Relaxed structures: amorphous SiO2/HfO2 with an oxide layer of 50% Mg and 50% Ta

Each slab has the added oxide between SiO2 below and HfO2 above. Learned potentials melted, quenched and relaxed it. DFT then relaxed only its middle, for up to 12 steps.

A slab (Hf24Mg4O110Si24Ta4), relaxed in r2SCAN:
166
Lattice="10.5 0 0 0 10.5 0 0 0 29" pbc="T T F"
O 2.996 5.014 5.089
O 5.246 6.572 5.429
O 5.366 3.873 5.49
Si 4.455 5.193 5.792
O 7.318 8.254 6.024
O 0.257 4.085 6.053
O 7.016 1.911 6.229
Si 1.819 4.564 6.156
O 10.146 8.079 6.378
Si 5.887 7.631 6.514
O 3.101 0.407 6.61
Si 5.922 2.995 6.75
O 2.465 3.141 6.678
O 1.563 6.036 6.82
O 4.772 8.794 6.767
Si 8.675 8.676 6.862
O 8.685 10.321 6.911
O 2.119 8.527 7.196
Si 8.118 1.306 7.262
Si 0.922 7.451 7.259
Si 3.418 9.474 7.343
Si 3.167 1.871 7.358
O 9.255 2.443 7.373
O 4.248 5.209 7.45
O 4.739 2.2 7.506
Si 10.026 3.853 7.507
O 6.521 4.073 7.841
O 9.201 5.213 7.907
O 6.17 6.789 7.888
O 8.483 7.932 8.288
Si 5.619 5.339 8.36
O 7.323 1.287 8.677
O 0.644 3.569 8.661
O 2.486 1.594 8.813
Si 9.276 6.598 8.806
O 0.328 7.123 8.752
O 3.622 9.763 8.946
Si 3.513 0.678 9.761
O 5.004 1.21 9.757
O 5.663 5.277 9.965
Si 6.547 1.358 10.073
Si 0.438 2.947 10.172
O 0.041 1.356 10.283
O 8.895 6.58 10.38
O 9.584 9.221 10.525
O 6.782 2.873 10.596
O 1.826 3.405 10.842
O 9.884 3.788 11.123
Si 5.828 4.082 11.051
O 6.888 0.241 11.184
Si 10.411 10.455 11.204
O 3.139 1.215 11.291
O 4.309 3.634 11.315
Si 8.905 7.948 11.302
Si 3.018 2.825 11.711
O 7.354 8.238 11.68
O 4.744 9.129 11.685
O 1.325 10.005 11.758
Si 6.282 9.428 11.956
O 9.434 0.346 12.467
O 6.372 4.507 12.5
Si 9.989 4.09 12.722
O 9.77 7.641 12.659
Mg 3.499 8.348 12.941
Mg 2.158 0.759 12.965
O 2.595 2.721 13.261
O 8.767 5.042 13.256
O 0.679 4.998 13.366
O 5.551 2.083 13.542
O 9.977 2.667 13.504
O 6.343 9.645 13.632
Si 9.735 1.103 13.837
Si 6.003 3.626 13.806
O 4.631 7.104 13.967
O 1.863 8.132 14.117
Ta 9.563 6.488 14.173
O 3.368 10.37 14.238
O 0.711 0.591 14.414
Mg 2.068 4.238 14.484
O 4.781 4.401 14.508
Hf 5.249 0.457 14.635
O 8.451 0.893 14.818
O 7.289 3.546 14.814
O 8.03 7.18 14.789
Mg 6.248 7.907 14.861
Si 4.341 5.905 15.023
Ta 1.652 9.502 15.245
O 2.871 5.635 15.538
O 10.357 6.147 15.952
Ta 7.891 2.296 16.057
O 10.471 9.147 16.072
O 5.402 9.357 16.148
O 5.448 6.307 16.206
O 5.94 1.528 16.261
O 9.665 2.727 16.31
O 2.763 9.449 16.73
O 1.674 3.3 17.583
O 7.146 3.29 17.611
O 8.613 0.736 17.72
O 8.7 7.686 17.806
Ta 4.508 9.424 17.772
O 3.728 0.844 17.862
Hf 10.201 6.205 17.896
O 3.57 7.574 17.919
Hf 9.835 9.503 17.867
O 4.304 4.117 18.036
Hf 4.95 6.077 18.107
Hf 5.232 2.289 18.166
Hf 10.477 2.46 18.164
O 9.541 4.337 18.273
O 0.713 0.446 18.387
O 5.824 8.077 18.643
O 5.901 0.161 18.7
O 0.601 8.11 18.695
O 1.375 5.731 18.982
Hf 2.53 4.04 19.248
O 6.6 5.701 19.165
Hf 2.415 0.859 19.439
Hf 7.863 4.109 19.395
Hf 7.593 7.549 19.447
Hf 7.6 0.795 19.49
Hf 2.34 7.504 19.461
O 6.461 2.499 19.781
O 3.317 9.446 19.766
O 8.635 9.444 19.815
O 9.033 2.348 19.867
O 3.793 2.373 19.88
O 1.246 2.523 19.875
O 3.717 5.914 19.913
O 8.965 6.041 19.932
O 7.779 7.674 21.547
O 2.514 0.685 21.561
O 7.765 0.685 21.55
O 2.515 4.164 21.56
O 7.766 4.162 21.552
O 2.528 7.674 21.556
O 5.054 7.673 21.744
O 10.306 7.672 21.747
O 5.043 0.675 21.756
O 10.295 0.676 21.757
O 5.044 4.169 21.756
O 10.296 4.169 21.758
Hf 3.927 2.423 22.047
Hf 9.179 2.421 22.04
Hf 3.939 5.922 22.038
Hf 9.192 5.92 22.034
Hf 3.939 9.423 22.04
Hf 9.191 9.422 22.032
Hf 1.269 0.673 23.148
Hf 6.522 0.674 23.139
Hf 1.271 4.169 23.147
Hf 6.522 4.169 23.14
Hf 1.277 7.671 23.141
Hf 6.529 7.672 23.132
O 2.565 2.424 23.529
O 7.816 2.423 23.52
O 2.573 5.921 23.511
O 7.823 5.921 23.502
O 2.573 9.425 23.512
O 7.824 9.425 23.501
O 0.121 2.421 23.57
O 5.374 2.423 23.569
O 0.132 5.925 23.565
O 5.384 5.927 23.56
O 0.131 9.419 23.563
O 5.385 9.42 23.562

A slab (Hf24Mg4O110Si24Ta4), relaxed in r2SCAN:
166
Lattice="10.5 0 0 0 10.5 0 0 0 29" pbc="T T F"
O 10.183 8.895 5.201
O 0.717 1.18 5.424
O 9.416 6.224 5.472
O 10.373 3.712 5.55
O 7.665 4.291 5.822
O 4.187 0.811 5.919
Si 0.645 10.102 5.896
O 5.076 3.48 5.964
Si 9.2 7.764 5.967
O 7.568 8.087 6.021
O 2.51 2.918 6.101
Si 9.216 4.729 6.126
O 2.205 9.547 6.052
Si 0.905 2.618 6.227
O 4.89 8.663 6.374
Si 3.995 2.358 6.493
O 5.842 6.102 6.532
Si 6.223 4.49 6.57
Si 3.746 9.859 6.593
Si 6.169 7.696 6.83
O 10.27 10.38 7.23
O 9.73 7.758 7.502
O 0.59 2.769 7.847
O 9.373 4.705 7.756
O 4.166 2.169 8.113
O 6.368 3.982 8.098
Si 9.988 9.17 8.243
O 3.679 10.112 8.213
O 6.127 0.39 8.395
O 6.428 7.874 8.453
Si 10.389 3.931 8.769
Si 4.596 0.791 8.876
O 0.977 9.071 8.864
O 8.571 9.499 8.921
O 4.729 5.959 9.165
Si 7.413 0.022 9.435
Si 5.843 4.758 9.395
O 1.047 4.861 9.434
Si 5.87 7.027 9.704
O 8.294 1.313 9.799
O 6.948 5.823 10.023
O 9.524 3.452 10.072
O 2.22 7.009 10.328
Si 1.369 8.417 10.323
O 4.278 0.88 10.401
O 5.326 3.745 10.489
Si 1.728 5.48 10.779
Si 8.699 2.367 10.948
O 6.783 10.041 10.879
O 5.414 7.904 10.966
O 2.19 9.638 11.038
O 10.454 8.089 11.088
O 2.732 4.335 11.427
Si 3.203 0.297 11.454
O 7.289 2.733 11.667
Si 5.828 9.188 11.852
O 2.505 1.633 11.993
Si 5.951 3.577 11.973
O 0.712 5.788 12
O 9.555 1.96 12.267
O 4.38 9.98 12.326
Si 10.319 7.089 12.402
Si 3.068 3.11 12.479
O 4.685 2.891 12.719
O 6.477 4.851 12.813
O 8.852 6.507 12.782
O 6.278 8.985 13.372
O 3.861 7.568 13.609
O 0.501 7.96 13.596
Ta 8.128 4.985 13.834
O 2.409 3.324 13.921
O 9.998 4.412 13.939
O 10.16 10.477 13.909
Ta 9.408 1.709 14.192
Ta 4.228 9.382 14.352
O 2.937 0.117 14.494
O 7.831 3.039 14.496
Si 10.415 9.05 14.666
O 2.159 5.982 14.789
Ta 1.096 4.401 15.016
Si 3.599 6.72 14.984
Mg 7.32 9.396 15.006
O 8.992 8.459 15.116
O 8.028 0.71 15.192
O 0.303 2.339 15.232
O 7.7 5.769 15.365
O 5.472 10.295 15.502
O 4.546 5.569 15.596
Mg 2.662 1.792 15.679
Hf 6.403 1.794 15.943
O 4.572 2.549 15.886
O 3.867 8.14 15.918
O 0.84 9.309 15.962
O 0.26 5.248 16.435
Mg 8.402 7.217 16.421
O 2.225 3.61 16.591
O 7.056 8.631 16.966
Hf 4.511 4.282 17.126
Mg 5.116 9.107 17.232
O 6.612 3.246 17.258
O 2.409 0.834 17.585
O 6.421 0.665 17.78
Hf 0.91 9.931 17.847
O 9.608 0.691 17.946
O 8.963 6.159 17.894
O 2.947 5.541 18.042
O 6.058 5.533 18.031
Hf 1.096 4.546 18.114
O 9.706 3.561 18.183
Hf 7.877 4.47 18.308
O 9.77 8.675 18.288
Hf 8.053 9.814 18.346
O 4.359 2.908 18.845
O 4.631 8.095 18.841
O 1.912 8.549 18.774
Hf 2.766 1.625 19.41
Hf 6.069 1.818 19.449
O 1.254 3.011 19.445
Hf 2.897 7.003 19.424
Hf 9.758 1.981 19.478
Hf 6.079 6.908 19.507
Hf 9.463 7.126 19.514
O 7.686 8.267 19.638
O 7.757 2.989 19.68
O 0.843 5.995 19.707
O 0.915 0.512 19.894
O 7.892 0.506 19.984
O 4.465 0.585 19.997
O 7.908 5.698 20.028
O 4.471 5.839 20.117
O 2.667 1.697 21.62
O 6.166 1.695 21.621
O 9.673 1.699 21.622
O 2.665 6.947 21.619
O 6.17 6.943 21.617
O 9.677 6.949 21.62
O 2.663 4.419 21.817
O 6.166 4.417 21.814
O 9.667 4.42 21.814
O 2.668 9.67 21.82
O 6.167 9.667 21.814
O 9.669 9.67 21.819
Hf 0.918 0.285 22.107
Hf 4.416 0.283 22.105
Hf 7.916 0.282 22.106
Hf 0.916 5.536 22.103
Hf 4.414 5.532 22.099
Hf 7.915 5.532 22.101
Hf 2.663 2.947 23.206
Hf 6.164 2.946 23.205
Hf 9.666 2.949 23.206
Hf 2.667 8.196 23.206
Hf 6.167 8.193 23.203
Hf 9.67 8.198 23.208
O 0.917 1.655 23.579
O 4.415 1.65 23.579
O 7.912 1.65 23.577
O 0.913 4.097 23.632
O 4.415 4.091 23.627
O 7.915 4.093 23.628
O 0.917 6.903 23.579
O 4.418 6.898 23.572
O 7.918 6.9 23.573
O 0.919 9.345 23.636
O 4.419 9.34 23.631
O 7.915 9.342 23.631

A slab (Hf24Mg4O110Si24Ta4), relaxed in r2SCAN:
166
Lattice="10.5 0 0 0 10.5 0 0 0 29" pbc="T T F"
O 1.71 0.561 5.259
O 2.025 3.406 5.386
O 2.77 6.049 5.649
O 9.518 6.581 5.638
O 8.828 3.955 5.697
O 10.242 9.147 5.732
O 4.935 7.755 5.762
O 2.35 8.626 5.766
Si 1.447 2 5.98
O 10.325 1.927 6.102
Si 1.227 9.735 6.102
O 7.623 1.511 6.207
Si 3.375 7.465 6.217
O 7.717 8.217 6.313
Si 2.111 4.739 6.362
Si 9.323 7.994 6.421
Si 8.882 2.516 6.474
Si 9.522 5.212 6.481
Si 6.15 8.318 6.733
O 5.924 9.937 6.825
O 0.576 4.932 6.861
Si 6.875 0.625 7.373
O 2.175 1.933 7.437
O 3.033 4.495 7.658
O 1.116 10.161 7.692
O 8.635 5.38 7.849
O 3.365 7.484 7.842
O 9.944 7.774 7.927
O 8.842 2.826 8.072
O 5.944 7.46 8.113
O 8.086 10.448 8.218
O 5.98 1.523 8.366
Si 1.67 0.915 8.589
Si 8.258 4.146 8.824
Si 4.543 7.228 8.932
O 6.67 3.954 9.047
Si 3.423 4.414 9.217
O 2.842 0.097 9.402
O 4.271 3.091 9.425
Si 10.409 8.226 9.432
Si 5.806 2.629 9.513
O 4.322 5.75 9.568
O 0.932 1.825 9.661
Si 8.52 0.012 9.832
O 1.518 8.255 9.763
O 9.926 9.726 9.811
O 4.181 8.353 10.052
O 2.176 4.135 10.247
Si 2.781 9.191 10.198
O 8.852 4.467 10.286
O 9.646 7.254 10.471
O 8.88 1.433 10.55
O 7.423 9.79 10.807
O 6.138 2.046 10.922
Si 1.584 2.741 10.853
O 2.61 1.815 11.708
O 0.282 3.051 11.745
Si 8.25 4.635 11.76
O 2.667 9.57 11.805
Si 9.517 2.042 11.919
O 6.578 4.778 11.877
Si 9.669 7.262 12.119
O 6.226 7.946 12.26
Si 7.325 9.17 12.311
O 3.807 6.302 12.414
O 8.398 3.154 12.476
O 8.823 5.897 12.521
Si 2.938 0.503 12.626
Mg 6.407 2.822 12.554
Ta 5.561 6.258 12.686
O 0.603 7.28 12.688
O 8.741 8.499 12.676
O 9.908 0.882 12.942
O 4.505 0.553 13.006
Mg 2.379 7.519 13.054
O 6.842 10.165 13.502
O 2.115 0.492 13.998
Si 5.668 0.609 14.149
O 6.167 2.14 14.286
O 5.782 5.835 14.438
Ta 0.044 0.503 14.783
O 2.632 7.892 14.84
O 8.991 3.709 15.398
O 1.288 4.998 15.384
O 8.904 0.904 15.512
O 8.707 6.35 15.499
O 0.28 9.352 15.526
O 4.984 0.284 15.603
O 3.783 3.096 15.699
O 0.994 1.731 15.842
Hf 2.956 1.336 16.026
Mg 5.722 3.016 16.057
Ta 10.139 5.089 16.12
Hf 6.9 6.418 16.088
O 5.753 8.152 16.071
Hf 1.726 8.162 16.446
Mg 2.912 4.762 16.505
Hf 8.766 2.395 16.855
O 3.068 9.699 16.902
O 6.554 4.637 16.96
O 6.85 1.901 17.24
Ta 4.97 9.344 17.205
O 0.063 6.621 17.298
O 2.913 6.715 17.256
O 10.212 3.906 17.658
O 3.225 1.674 17.899
O 10.026 1.244 18.005
O 7.117 6.849 18.048
O 6.462 9.9 18.334
O 3.566 4.563 18.407
O 0.775 8.692 18.584
O 4.665 8.194 18.707
Hf 6.918 4.826 19.011
O 8.236 3.194 19.063
Hf 3.419 6.407 19.12
Hf 10.243 7.027 19.234
Hf 6.725 1.564 19.257
Hf 10.163 10.18 19.254
O 5.613 3.342 19.378
Hf 3.584 2.748 19.462
Hf 10.494 2.691 19.467
Hf 6.764 8.111 19.484
O 8.763 8.557 19.474
O 1.687 3.434 19.766
O 1.134 0.837 19.919
O 4.938 0.968 19.925
O 8.573 5.861 19.87
O 5.38 6.066 19.879
O 1.515 6.242 19.858
O 8.472 0.7 19.952
O 3.285 2.102 21.507
O 6.785 2.109 21.512
O 10.279 2.106 21.501
O 3.293 7.35 21.502
O 6.8 7.357 21.506
O 10.284 7.351 21.497
O 3.29 4.823 21.703
O 6.789 4.829 21.709
O 10.289 4.823 21.699
O 3.292 10.075 21.694
O 6.79 10.079 21.701
O 10.287 10.078 21.691
Hf 1.538 0.69 21.98
Hf 5.04 0.693 21.993
Hf 8.538 0.697 21.986
Hf 1.539 5.936 21.984
Hf 5.04 5.941 21.991
Hf 8.542 5.944 21.988
Hf 3.286 3.352 23.095
Hf 6.787 3.359 23.099
Hf 10.285 3.353 23.09
Hf 3.291 8.604 23.085
Hf 6.795 8.607 23.091
Hf 10.29 8.605 23.081
O 1.53 2.056 23.456
O 5.033 2.059 23.468
O 8.538 2.063 23.464
O 1.537 4.5 23.518
O 5.034 4.502 23.523
O 8.539 4.507 23.519
O 1.539 7.308 23.45
O 5.045 7.309 23.461
O 8.55 7.313 23.463
O 1.541 9.75 23.505
O 5.04 9.75 23.515
O 8.543 9.757 23.513

A slab (Hf24Mg4O110Si24Ta4), relaxed in r2SCAN:
166
Lattice="10.5 0 0 0 10.5 0 0 0 29" pbc="T T F"
O 8.546 9.016 5.24
O 9.991 1.163 5.437
O 8.214 6.169 5.47
O 1.482 3.083 5.865
O 9.409 3.753 5.883
Si 7.879 7.685 6.004
Si 9.007 10.452 5.992
O 6.736 4.058 6.066
O 2.165 5.665 6.149
O 7.59 0.715 6.208
Si 10.462 2.546 6.226
O 6.249 7.796 6.159
Si 8.198 4.75 6.313
O 4.088 3.887 6.486
O 3.49 7.952 6.452
Si 2.477 4.132 6.633
O 5.176 10.099 6.675
Si 4.969 8.501 6.897
Si 2.273 7.023 7.047
Si 5.566 3.624 7.114
O 0.841 7.789 7.096
Si 6.334 0.602 7.227
O 9.816 9.944 7.317
O 5.664 2.043 7.427
O 8.616 7.689 7.441
O 10.492 2.224 7.809
Si 10.016 8.405 7.818
O 8.33 4.993 7.929
O 2.137 4.033 8.218
O 5.89 4.426 8.513
O 4.992 8.235 8.486
O 6.987 0.029 8.592
O 2.608 6.528 8.572
Si 7.31 4.896 9.194
Si 2.114 5.212 9.333
O 4.29 0.133 9.389
Si 0.198 2.049 9.401
O 10.424 8.564 9.379
Si 5.532 9.573 9.367
O 1.677 1.365 9.695
O 9.164 1.461 9.683
O 0.657 5.689 9.9
O 7.192 6.341 9.897
O 7.893 3.77 10.2
Si 3.041 0.645 10.391
O 0.107 3.343 10.448
Si 8.075 2.197 10.636
O 2.95 4.63 10.567
O 6.515 1.717 10.687
O 5.758 8.8 10.814
Si 10.215 8.821 10.965
Si 10.456 4.839 11.08
O 8.664 8.303 11.147
Si 8.025 6.855 11.176
O 2.558 9.902 11.199
O 3.881 1.713 11.341
O 9.09 5.682 11.529
O 10.248 10.369 11.457
O 4.429 6.372 11.588
Si 5.364 2.235 11.73
O 5.232 3.871 11.734
Si 3.91 4.819 11.855
Si 5.351 7.671 11.938
O 0.65 7.94 11.93
O 8.715 1.974 12.124
O 6.864 6.995 12.37
O 0.688 4.91 12.526
Mg 2.457 8.607 12.476
Si 9.884 0.94 12.618
O 0.706 1.892 12.956
O 4.491 8.375 13.108
O 5.951 1.762 13.175
O 3.098 4.401 13.215
Mg 0.451 6.749 13.457
Ta 1.308 3.439 13.834
O 9.447 0.164 13.93
O 7.425 3.916 13.936
O 2.189 7.576 14.124
Hf 7.269 5.798 14.262
O 5.348 6.176 14.298
Si 6.604 2.579 14.426
O 9.164 6.771 14.427
O 10.434 3.979 14.885
Ta 3.944 7.338 14.865
O 2.328 2.822 15.304
O 5.34 3.076 15.275
O 7.667 1.808 15.393
Hf 8.937 0.162 15.835
O 3.303 5.825 15.822
O 7.596 8.897 15.764
O 4.746 8.533 16.021
Hf 3.806 3.972 16.057
O 7.379 5.883 16.213
Ta 9.049 7.52 16.222
O 10.12 9.005 16.162
Mg 9.148 3.259 16.286
O 10.217 1.506 16.607
O 10.294 6.508 17.292
Hf 6.282 8.919 17.37
O 5.015 4.199 17.666
O 7.932 0.149 17.773
O 2.519 0.659 17.755
O 2.45 3.862 17.831
Hf 1.187 2.061 17.948
O 7.733 3.6 17.902
O 10.428 3.898 17.891
O 7.957 7.555 17.927
O 2.347 6.914 18.016
Hf 6.513 5.471 18.244
O 5.336 10.387 18.242
Ta 1.151 5.496 18.348
O 5.42 7.325 18.272
Mg 6.578 1.676 18.382
Hf 3.682 0.398 19.321
O 10.261 9.035 19.327
O 10.261 1.776 19.355
O 4.971 2.09 19.425
Hf 9.027 3.593 19.45
Hf 3.747 7.116 19.44
Hf 9.032 0.099 19.513
Hf 3.915 3.741 19.474
Hf 9.181 7.433 19.554
O 5.078 5.415 19.799
O 7.835 5.447 19.815
O 10.426 5.704 19.763
O 2.435 2.111 19.898
O 2.471 5.396 19.944
O 3.092 8.984 19.868
O 7.81 1.947 19.965
O 7.769 8.977 20.028
O 3.694 0.232 21.589
O 8.946 0.234 21.598
O 3.692 3.736 21.591
O 8.943 3.737 21.598
O 3.694 7.234 21.589
O 8.945 7.233 21.597
O 1.166 0.239 21.789
O 6.418 0.241 21.789
O 1.164 3.739 21.786
O 6.417 3.74 21.789
O 1.167 7.238 21.788
O 6.419 7.24 21.791
Hf 2.28 1.99 22.074
Hf 7.532 1.99 22.081
Hf 2.281 5.489 22.074
Hf 7.533 5.489 22.083
Hf 2.282 8.989 22.074
Hf 7.534 8.99 22.082
Hf 4.945 0.238 23.174
Hf 10.198 0.238 23.181
Hf 4.945 3.738 23.175
Hf 10.198 3.738 23.18
Hf 4.945 7.239 23.176
Hf 10.197 7.238 23.18
O 3.65 1.987 23.544
O 3.652 5.49 23.546
O 3.652 8.986 23.547
O 0.843 1.99 23.602
O 6.091 1.989 23.602
O 8.902 1.99 23.554
O 0.845 5.488 23.601
O 6.092 5.488 23.603
O 8.903 5.49 23.556
O 0.844 8.99 23.601
O 6.092 8.991 23.602
O 8.904 8.986 23.555

A slab (Hf24Mg4O110Si24Ta4), relaxed in r2SCAN:
166
Lattice="10.5 0 0 0 10.5 0 0 0 29" pbc="T T F"
O 1.194 2.421 5.203
O 9.444 0.815 5.563
O 3.773 2.955 5.628
O 1.853 4.984 5.586
O 1.628 7.661 5.681
O 5.391 8.342 5.837
Si 2.246 3.444 5.921
O 3.962 6.274 5.907
O 7.312 9.922 5.862
O 5.031 0.62 5.977
Si 0.433 1.247 6.025
O 1.341 10.381 5.982
O 9.752 8.802 6.152
Si 2.404 6.354 6.276
O 6.418 5.698 6.408
Si 0.856 8.887 6.42
Si 8.786 10.09 6.415
Si 4.861 2.137 6.536
O 6.269 3.005 6.548
Si 5.823 9.786 6.451
Si 5.295 6.881 6.551
Si 6.443 4.4 7.4
O 0.125 1.775 7.529
O 2.088 3.343 7.52
O 2.34 6.485 7.905
O 1.108 8.76 8.017
O 8.699 10.322 8.03
O 4.353 1.982 8.087
O 5.719 9.681 8.079
O 5.27 7.155 8.153
O 5.158 4.375 8.396
O 7.704 4.504 8.431
Si 0.986 2.712 8.509
Si 1.553 7.498 8.919
Si 5.941 8.342 9.008
Si 4.442 3.105 9.226
O 0.121 3.906 9.156
O 7.517 8.407 9.357
Mg 3.931 5.879 9.537
O 0.365 6.59 9.493
Si 8.208 9.923 9.529
O 1.596 1.682 9.599
O 3.247 3.942 9.858
Si 7.729 4.445 10.092
O 2.654 7.801 10.076
O 7.069 0.403 10.168
Si 0.053 5.151 10.208
O 5.353 2.393 10.314
O 5.076 8.334 10.318
O 9.435 10.003 10.518
O 7.859 2.902 10.567
O 9.005 5.25 10.645
O 3.288 10.341 10.551
O 6.35 5.101 10.678
Si 6.723 1.79 10.915
Si 2.145 0.944 10.956
Si 3.68 8.831 11.049
O 1.11 4.856 11.386
O 3.934 5.709 11.524
O 1.046 0.097 11.733
O 2.693 2.171 11.877
Ta 2.733 4.084 12.054
Si 5.446 5.321 12.061
Si 10.024 10.12 12.058
O 6.445 1.654 12.496
O 4.927 3.798 12.585
O 9.966 8.585 12.559
O 4.035 8.653 12.557
O 9.328 0.684 13.033
O 6.106 6.317 13.028
Si 5.606 2.59 13.545
Mg 5.639 8.067 13.591
O 2.431 4.022 13.793
O 10.303 6.087 14.261
Ta 9.671 7.857 14.346
O 4.584 1.749 14.456
O 7.775 8.255 14.491
O 6.495 3.384 14.603
O 1.102 1.269 14.771
Hf 9.586 1.538 14.926
Mg 2.734 2.372 14.927
O 0.262 9.097 15.076
O 9.684 3.506 15.299
O 3.148 9.484 15.436
O 7.481 5.569 15.534
O 5.398 7.972 15.498
O 7.771 0.951 15.685
O 4.061 4.667 15.957
Mg 5.904 1.463 16.053
Ta 10.02 5.195 16.06
Ta 5.994 4.568 16.159
Si 3.964 8.34 16.195
Hf 1.476 10.312 16.22
O 3.017 7.027 16.27
O 9.342 7.185 16.278
Hf 7.305 7.444 16.345
O 1.371 5.062 16.587
O 10.052 0.641 16.701
Si 2.942 5.529 16.873
O 2.704 1.309 17.023
O 6.154 3.137 17.254
O 6.072 5.995 17.575
Hf 8.236 0.35 17.652
O 9.1 4.996 17.682
O 4.348 8.842 17.686
O 6.083 0.632 17.794
O 7.384 8.893 17.785
O 1.381 9.127 17.922
O 3.467 5.458 18.388
O 8.229 2.126 18.554
Hf 2.849 1.62 18.961
O 1.231 2.746 19.153
O 4.319 2.866 19.228
Hf 5.864 9.287 19.235
O 9.56 0.046 19.273
Hf 6.181 2.174 19.265
Hf 2.956 8.906 19.311
O 9.47 7.237 19.428
Hf 8.517 5.518 19.547
Hf 5.165 5.791 19.508
Hf 0.039 8.815 19.541
O 4.228 0.011 19.59
Hf 9.964 2.168 19.704
O 4.487 7.643 19.802
O 6.709 4.159 19.863
O 6.903 6.955 19.938
O 1.742 0.096 20.007
O 6.924 0.304 20.038
O 1.663 7.599 20.044
O 9.373 3.903 20.266
O 0.351 2.054 21.618
O 5.601 2.053 21.62
O 0.35 5.556 21.617
O 5.6 5.556 21.619
O 0.35 9.056 21.617
O 5.599 9.053 21.617
O 2.879 2.047 21.814
O 8.128 2.048 21.815
O 2.878 5.545 21.814
O 8.129 5.546 21.816
O 2.878 9.047 21.814
O 8.128 9.047 21.813
Hf 1.765 0.297 22.103
Hf 7.015 0.296 22.102
Hf 1.766 3.797 22.102
Hf 7.016 3.798 22.104
Hf 1.766 7.297 22.1
Hf 7.016 7.297 22.102
Hf 4.351 2.046 23.204
Hf 9.602 2.047 23.204
Hf 4.351 5.546 23.203
Hf 9.602 5.547 23.202
Hf 4.351 9.045 23.202
Hf 9.601 9.047 23.203
O 0.397 0.302 23.576
O 3.206 0.296 23.628
O 5.647 0.298 23.574
O 8.456 0.297 23.627
O 0.397 3.802 23.573
O 3.205 3.796 23.629
O 5.646 3.801 23.575
O 8.456 3.797 23.631
O 0.397 7.302 23.573
O 3.206 7.295 23.626
O 5.646 7.301 23.575
O 8.457 7.297 23.628
